Relaxed structures: P42/mnm MgF2(100) on P63/m Si3N4(10-10)

5 cells of MgF2(100) on 3 of Si3N4(10-10), with [001] along [0001]; the film is strained by −0.6% and −4.1% in the plane and +2.4% along its normal. The learned potential PET-MAD placed the film on the substrate, for up to three pairs of terminations. DFT then relaxed up to 6 Å on each side of the interface, with the rest of the substrate held and the rest of the film rigid, and the same atoms of each slab alone.

The interface (80 F, 40 Mg, 72 N and 54 Si atoms), relaxed in r2SCAN+rVV10:
246
Lattice="2.9027 0 0 0 22.7912 0 0 0 51.2" pbc="T T F"
N 2.179 3.792 6.743
N 2.179 11.389 6.743
N 2.179 18.986 6.743
N 2.175 6.566 6.861
Si 0.724 7.366 6.922
N 2.175 14.164 6.861
Si 0.724 14.963 6.922
N 2.175 21.761 6.861
Si 0.724 22.56 6.922
N 0.725 1.39 7.044
N 0.725 8.987 7.044
N 0.725 16.584 7.044
Si 2.177 2.332 7.449
Si 2.177 9.929 7.449
Si 2.177 17.526 7.449
Si 2.178 5.009 7.816
Si 2.178 12.606 7.816
Si 2.178 20.203 7.816
N 0.726 5.274 8.772
N 0.726 12.871 8.772
N 0.726 20.468 8.772
N 2.177 2.349 9.205
N 2.177 9.946 9.205
N 2.177 17.543 9.205
Si 0.726 2.409 10.148
Si 0.726 10.006 10.148
Si 0.726 17.604 10.148
Si 0.724 5.399 10.508
Si 0.724 12.996 10.508
Si 0.724 20.593 10.508
N 2.175 6.233 10.95
N 2.175 13.83 10.95
N 2.175 21.427 10.95
N 0.725 1.015 11.167
N 0.725 3.803 11.172
N 0.725 8.612 11.167
N 0.725 11.4 11.172
N 0.725 16.209 11.167
N 0.725 18.997 11.172
Si 2.177 0.215 11.659
Si 2.177 7.812 11.659
Si 2.177 15.409 11.659
Si 0.726 3.583 12.895
Si 0.726 11.18 12.895
Si 0.726 18.777 12.895
N 2.177 0 13.374
N 2.177 2.776 13.394
N 2.177 7.597 13.374
N 2.177 10.373 13.394
N 2.177 15.194 13.374
N 2.177 17.97 13.394
N 0.726 5.169 13.595
N 0.726 12.766 13.595
N 0.726 20.363 13.595
Si 2.177 6.005 14.044
Si 2.177 13.602 14.044
Si 2.177 21.199 14.044
Si 2.177 1.377 14.417
Si 2.177 8.974 14.417
Si 2.177 16.571 14.417
N 0.726 1.406 15.366
N 0.726 9.003 15.366
N 0.726 16.6 15.366
N 2.177 6.191 15.768
N 2.177 13.788 15.768
N 2.177 21.385 15.768
Si 0.726 6.22 16.716
Si 0.726 13.817 16.716
Si 0.726 21.414 16.716
Si 0.726 1.592 17.089
Si 0.726 9.189 17.089
Si 0.726 16.787 17.089
N 2.177 2.428 17.538
N 2.177 10.025 17.538
N 2.177 17.622 17.538
N 0.726 4.821 17.739
N 0.726 12.418 17.739
N 0.726 20.015 17.739
N 0.726 0 17.76
N 0.726 7.597 17.76
N 0.726 15.194 17.76
Si 2.177 4.014 18.238
Si 2.177 11.611 18.238
Si 2.177 19.208 18.238
Si 0.726 7.382 19.474
Si 0.726 14.979 19.474
Si 0.726 22.576 19.474
N 2.164 18.987 19.949
N 2.175 3.793 19.953
N 2.179 6.579 19.982
N 2.186 11.403 19.953
N 2.178 14.17 19.973
N 2.173 21.767 19.953
N 0.707 1.367 20.182
N 0.744 8.972 20.175
N 0.718 16.559 20.172
Si 2.156 2.2 20.643
Si 2.197 9.809 20.614
Si 2.169 17.398 20.625
Si 2.183 5.165 20.998
Si 2.188 12.78 20.989
Si 2.156 20.377 20.976
N 0.732 5.195 21.946
N 0.737 12.829 21.95
N 0.702 20.429 21.913
N 2.216 10.04 22.33
N 2.168 17.575 22.341
N 2.132 2.38 22.364
Si 0.678 2.407 23.33
Si 0.767 10.058 23.277
Si 0.716 17.666 23.297
Si 0.661 20.507 23.642
Si 0.732 5.247 23.683
Si 0.752 12.866 23.672
N 2.191 6.125 24.12
N 0.778 8.54 24.142
N 2.202 13.683 24.218
N 0.759 16.119 24.198
N 2.114 21.328 24.16
N 0.666 0.947 24.286
N 0.628 18.97 24.348
N 0.664 3.723 24.42
N 0.772 11.331 24.402
Si 2.228 7.748 24.552
Si 2.213 15.346 24.632
Si 2.117 0.148 24.762
Mg 2.25 11.605 25.948
Mg 2.019 19.375 25.913
Mg 2.025 3.609 26.037
F 2.312 7.816 26.197
F 2.103 0.077 26.338
F 2.309 15.247 26.276
F 1.351 17.586 26.628
F 1.178 5.483 26.669
F 0.564 20.191 26.81
F 0.808 11.908 27.085
F 0.569 3.065 27.178
Mg 2.595 6.419 27.638
Mg 2.747 16.709 27.629
F 1.126 7.282 28.513
F 2.583 13.894 28.729
F 1.266 16.206 28.769
F 2.676 18.362 28.827
F 2.525 4.943 28.921
F 2.563 9.616 28.893
F 2.586 0.495 28.972
Mg 1.113 8.805 29.819
Mg 1.129 13.294 29.774
Mg 1.133 22.483 29.823
Mg 1.076 4.091 29.858
Mg 1.214 17.806 29.993
F 2.536 3.084 30.64
F 2.583 21.368 30.647
F 2.58 12.287 30.694
F 2.569 7.749 30.761
F 2.651 16.973 30.943
F 1.12 5.407 31.31
F 1.128 10.042 31.344
F 1.134 14.624 31.262
F 1.139 19.207 31.297
F 1.127 0.902 31.373
Mg 2.582 1.875 32.219
Mg 2.582 6.433 32.219
Mg 2.582 10.992 32.219
Mg 2.582 15.55 32.219
Mg 2.582 20.108 32.219
F 1.131 2.825 33.116
F 1.131 7.383 33.116
F 1.131 11.941 33.116
F 1.131 16.499 33.116
F 1.131 21.058 33.116
F 2.582 0.547 33.671
F 2.582 5.105 33.671
F 2.582 9.663 33.671
F 2.582 14.222 33.671
F 2.582 18.78 33.671
Mg 1.13 4.154 34.566
Mg 1.13 8.712 34.566
Mg 1.13 13.27 34.566
Mg 1.13 17.829 34.566
Mg 1.13 22.387 34.566
F 2.582 3.204 35.464
F 2.582 7.762 35.464
F 2.582 12.32 35.464
F 2.582 16.879 35.464
F 2.582 21.437 35.464
F 1.131 0.927 36.017
F 1.131 5.485 36.017
F 1.131 10.043 36.017
F 1.131 14.601 36.017
F 1.131 19.16 36.017
Mg 2.582 1.875 36.916
Mg 2.582 6.433 36.916
Mg 2.582 10.992 36.916
Mg 2.582 15.55 36.916
Mg 2.582 20.108 36.916
F 1.131 2.825 37.814
F 1.131 7.383 37.814
F 1.131 11.941 37.814
F 1.131 16.499 37.814
F 1.131 21.058 37.814
F 2.582 0.547 38.368
F 2.582 5.105 38.368
F 2.582 9.663 38.368
F 2.582 14.222 38.368
F 2.582 18.78 38.368
Mg 1.13 4.154 39.264
Mg 1.13 8.712 39.264
Mg 1.13 13.27 39.264
Mg 1.13 17.829 39.264
Mg 1.13 22.387 39.264
F 2.582 3.192 40.153
F 2.582 7.751 40.153
F 2.582 12.309 40.153
F 2.582 16.867 40.153
F 2.582 21.425 40.153
F 1.13 0.907 40.748
F 1.13 5.465 40.748
F 1.13 10.023 40.748
F 1.13 14.581 40.748
F 1.13 19.14 40.748
Mg 2.582 1.88 41.627
Mg 2.582 6.439 41.627
Mg 2.582 10.997 41.627
Mg 2.582 15.555 41.627
Mg 2.582 20.113 41.627
F 1.13 2.876 42.489
F 1.13 7.434 42.489
F 1.13 11.992 42.489
F 1.13 16.55 42.489
F 1.13 21.109 42.489
F 2.582 0.654 43.174
F 2.582 5.212 43.174
F 2.582 9.77 43.174
F 2.582 14.329 43.174
F 2.582 18.887 43.174
Mg 1.13 4.111 43.996
Mg 1.13 8.669 43.996
Mg 1.13 13.228 43.996
Mg 1.13 17.786 43.996
Mg 1.13 22.344 43.996
F 2.582 3.468 44.998
F 2.582 8.026 44.998
F 2.582 12.584 44.998
F 2.582 17.143 44.998
F 2.582 21.701 44.998

The strained slab of P42/mnm MgF2(100) alone (80 F and 40 Mg atoms), relaxed in r2SCAN+rVV10:
120
Lattice="2.9027 0 0 0 22.7912 0 0 0 32" pbc="T T F"
F 1.143 1.333 6.766
F 1.143 5.891 6.766
F 1.143 10.449 6.766
F 1.143 15.007 6.767
F 1.143 19.565 6.766
Mg 2.594 1.995 7.744
Mg 2.595 6.554 7.744
Mg 2.595 11.112 7.744
Mg 2.595 15.67 7.744
Mg 2.595 20.228 7.744
F 1.143 3.098 8.565
F 1.143 7.656 8.565
F 1.143 12.214 8.565
F 1.143 16.772 8.566
F 1.143 21.33 8.565
F 2.594 0.764 9.257
F 2.594 5.323 9.257
F 2.595 9.881 9.257
F 2.595 14.439 9.257
F 2.595 18.997 9.257
Mg 1.143 4.324 10.109
Mg 1.143 8.882 10.109
Mg 1.143 13.44 10.109
Mg 1.143 17.999 10.109
Mg 1.143 22.557 10.109
F 2.595 3.349 10.992
F 2.595 7.907 10.992
F 2.595 12.465 10.992
F 2.595 17.023 10.992
F 2.595 21.581 10.992
F 1.144 1.071 11.593
F 1.144 5.63 11.593
F 1.144 10.188 11.593
F 1.144 14.746 11.594
F 1.144 19.304 11.594
Mg 2.595 2.038 12.479
Mg 2.595 6.596 12.479
Mg 2.595 11.154 12.479
Mg 2.595 15.712 12.479
Mg 2.595 20.27 12.479
F 1.143 2.987 13.377
F 1.143 7.545 13.377
F 1.143 12.104 13.377
F 1.143 16.662 13.377
F 1.143 21.22 13.377
F 2.595 0.709 13.931
F 2.595 5.268 13.931
F 2.595 9.826 13.931
F 2.595 14.384 13.931
F 2.595 18.942 13.931
Mg 1.143 4.317 14.827
Mg 1.143 8.875 14.827
Mg 1.143 13.433 14.827
Mg 1.143 17.991 14.827
Mg 1.143 22.549 14.827
F 2.595 3.366 15.725
F 2.595 7.925 15.725
F 2.595 12.483 15.725
F 2.595 17.041 15.725
F 2.595 21.599 15.725
F 1.143 1.089 16.277
F 1.143 5.647 16.277
F 1.143 10.206 16.277
F 1.143 14.764 16.277
F 1.143 19.322 16.277
Mg 2.595 2.038 17.177
Mg 2.595 6.596 17.177
Mg 2.595 11.154 17.177
Mg 2.595 15.712 17.177
Mg 2.595 20.27 17.177
F 1.143 2.987 18.074
F 1.143 7.545 18.074
F 1.143 12.104 18.074
F 1.143 16.662 18.074
F 1.143 21.22 18.074
F 2.595 0.709 18.629
F 2.595 5.268 18.629
F 2.595 9.826 18.629
F 2.595 14.384 18.629
F 2.595 18.942 18.629
Mg 1.143 4.317 19.524
Mg 1.143 8.875 19.524
Mg 1.143 13.433 19.524
Mg 1.143 17.991 19.524
Mg 1.143 22.549 19.524
F 2.595 3.355 20.414
F 2.595 7.913 20.414
F 2.595 12.471 20.414
F 2.595 17.029 20.414
F 2.595 21.588 20.414
F 1.143 1.069 21.009
F 1.143 5.628 21.009
F 1.143 10.186 21.009
F 1.143 14.744 21.009
F 1.143 19.302 21.009
Mg 2.595 2.043 21.887
Mg 2.595 6.601 21.887
Mg 2.595 11.159 21.887
Mg 2.595 15.717 21.887
Mg 2.595 20.276 21.887
F 1.143 3.038 22.749
F 1.143 7.596 22.749
F 1.143 12.155 22.749
F 1.143 16.713 22.749
F 1.143 21.271 22.749
F 2.595 0.816 23.434
F 2.595 5.375 23.434
F 2.595 9.933 23.434
F 2.595 14.491 23.434
F 2.595 19.049 23.434
Mg 1.143 4.274 24.257
Mg 1.143 8.832 24.257
Mg 1.143 13.39 24.257
Mg 1.143 17.948 24.257
Mg 1.143 22.507 24.257
F 2.595 3.63 25.258
F 2.595 8.189 25.258
F 2.595 12.747 25.258
F 2.595 17.305 25.258
F 2.595 21.863 25.258
